Relaxed point defects in CrFe3V4O16 (P2/m)

Each is one defect in a periodic cell, named by the atoms that it adds and removes. Nearby atoms may have rearranged, and its site needn't be the most stable one. Unless it was free, the lattice is the bulk crystal's, which may come from another functional.

One Cr vacancy (Cr3Fe12O64V16, net moment 14 μB), relaxed in r2SCAN+U:
95
Lattice="0 11.1921 0 -6.1392 -5.596 8.2468 6.146 16.7881 8.2733" pbc="T T T"
Cr 0 5.596 0
O 0.213 5.61 1.87
O -0.171 2.74 2.159
O -0.177 8.427 2.159
O 0.143 11.188 2.228
V 1.54 5.597 2.923
V 1.523 11.191 2.998
O 1.534 7.04 3.923
O 1.535 15.343 3.916
O 1.563 9.677 4.002
O 1.561 12.705 4.003
Fe -3.07 -2.798 4.123
Fe -3.07 2.798 4.123
Fe 0.017 8.425 4.075
Fe 3.073 8.394 4.137
Fe 0.018 13.962 4.082
Fe 3.073 13.99 4.137
O -1.531 1.454 4.342
O -1.512 4.13 4.327
O -1.511 7.057 4.332
O -1.529 9.739 4.338
V -1.524 5.596 5.328
V -1.522 11.193 5.326
O -3.278 2.736 6.057
O -3.262 8.449 6.052
O 0.189 8.387 6.095
O 0.181 14.003 6.093
O 2.829 13.998 6.13
O 2.831 19.563 6.133
O -2.864 -0.003 6.29
O -2.869 5.586 6.261
O 3.252 11.175 6.306
O 3.306 16.787 6.342
O -0.206 5.58 6.398
O -0.201 11.175 6.4
V -4.595 -2.773 7.063
V -4.609 2.787 7.065
V 1.49 8.372 7.098
V 1.486 14.009 7.094
O -4.632 -1.27 8.082
O -4.707 1.24 8.061
O -4.411 4.109 8.077
O -4.428 7.081 8.07
O 1.487 9.874 8.093
O 1.434 12.452 8.073
O 1.459 15.469 8.088
O 1.418 18.042 8.069
Fe 3.223 16.766 8.247
Fe -3.077 -0.005 8.256
Fe -3.216 5.619 8.273
Cr 0.003 5.596 8.26
Cr 0.003 11.192 8.26
Fe 3.084 22.389 8.264
O -1.452 6.916 8.433
O -1.427 9.932 8.447
O -1.48 12.51 8.427
O 4.435 15.303 8.45
O 4.418 18.275 8.443
O 4.639 23.654 8.438
O -1.411 4.342 8.451
O 4.714 21.144 8.459
V -1.479 8.375 9.426
V -1.483 14.012 9.422
V 4.616 19.598 9.455
V 4.602 25.157 9.457
O 0.208 11.209 10.12
O 0.213 16.804 10.122
O -3.299 5.597 10.178
O -3.245 11.209 10.214
O 2.87 22.387 10.23
O 2.876 16.798 10.259
O -2.825 2.821 10.387
O -2.822 8.386 10.39
O -0.174 8.381 10.427
O -0.182 13.997 10.425
O 3.269 13.935 10.468
O 3.285 19.648 10.463
V 1.529 11.191 11.194
V 1.531 16.789 11.192
O 1.536 12.645 12.182
O 1.518 15.327 12.188
O 1.519 18.254 12.193
O 1.538 20.93 12.179
Fe -0.011 8.422 12.438
Fe -0.01 13.959 12.445
O -1.554 9.679 12.517
O -1.556 12.707 12.518
O -1.528 7.041 12.604
O -1.527 15.344 12.597
V -1.516 11.193 13.522
V -1.533 16.787 13.597
O -0.137 11.196 14.293
O 0.184 13.957 14.361
O 0.178 19.644 14.361
O -0.206 16.774 14.65
